Relaxed structures: In0.8125Ga0.1875As/In0.25Al0.75As0.6875Sb0.3125 on InP(001)

Each layer is strained to the substrate's lattice, and an alloy is one quasirandom cell.

A superlattice of the two layers (Al19As42Ga5In24Sb6), relaxed in r2SCAN:
96
Lattice="8.3226 0 0 0 8.3226 0 0 0 36.2328" pbc="T T T"
Ga 4.194 4.189 0.706
In 8.29 4.197 0.658
In 4.213 8.312 0.707
In 8.252 8.294 0.735
As 2.167 4.173 2.103
As 2.088 0.001 2.221
As 6.156 4.257 2.224
As 6.211 8.219 2.387
In 2.116 2.124 3.745
In 6.208 2.124 3.781
In 2.107 6.209 3.755
Ga 6.194 6.19 3.79
As 8.225 6.221 5.202
As 0.011 2.087 5.29
As 4.238 6.141 5.319
As 4.152 2.18 5.398
Ga 4.173 4.175 6.836
In 8.308 4.177 6.841
In 4.171 8.304 6.839
In 8.302 8.295 6.836
As 2.18 4.174 8.299
As 6.139 4.16 8.324
As 6.228 0 8.442
As 2.085 8.315 8.416
In 2.121 2.123 9.964
In 6.201 2.12 9.975
In 2.121 6.203 9.957
In 6.197 6.203 9.969
As 8.317 2.098 11.513
As 0.002 6.217 11.482
As 4.167 2.175 11.638
As 4.153 6.148 11.612
Ga 4.171 4.179 13.094
In 8.303 4.176 13.107
In 4.157 8.307 13.111
In 8.312 8.3 13.066
As 2.186 4.162 14.547
As 6.129 4.25 14.614
As 2.06 0 14.667
As 6.246 8.214 14.686
In 6.21 2.083 16.121
Ga 6.199 6.222 16.134
In 2.113 2.122 16.193
In 2.11 6.2 16.194
As 8.19 6.133 17.603
As 8.287 2.178 17.699
As 4.284 6.253 17.71
As 4.198 2.059 17.799
Al 4.286 4.173 19.08
Al 8.18 4.177 19.103
Al 4.206 8.303 19.149
In 8.282 8.294 19.138
Sb 2.087 4.181 20.536
As 6.217 4.164 20.626
As 2.188 8.303 20.571
As 6.135 8.312 20.684
Al 2.124 1.977 22.013
Al 6.195 2.081 22.028
Al 6.198 6.235 22.047
Al 2.115 6.345 22.041
As 0.015 2.037 23.297
As 0.017 6.277 23.33
As 4.141 2.051 23.483
As 4.131 6.263 23.484
Al 4.058 4.16 24.823
In 0.129 4.141 24.862
Al 4.143 8.313 24.923
In 0.02 0.012 24.968
Sb 6.145 4.222 26.386
As 6.12 8.267 26.373
As 2.21 0.02 26.485
As 2.23 4.133 26.47
Al 2.154 6.233 27.826
Al 2.239 2.081 27.927
Al 6.187 6.369 27.888
In 6.111 1.979 28.006
Sb 0.011 6.215 29.385
Sb 0.106 2.118 29.479
Sb 4.156 6.286 29.549
As 4.054 2.04 29.627
Al 4.234 4.074 31.01
Al 8.216 4.185 31.057
Al 4.124 0.087 31.152
In 0.047 8.304 31.224
As 6.214 4.146 32.507
Sb 2.078 4.163 32.544
As 6.118 0.025 32.624
As 2.218 0.024 32.726
Al 6.187 6.224 33.935
Al 6.214 2.11 33.98
Al 2.105 2.043 34.129
Al 2.128 6.304 34.082
As 8.281 6.275 35.283
As 8.273 2.058 35.363
As 4.199 6.15 35.43
As 4.21 2.188 35.465
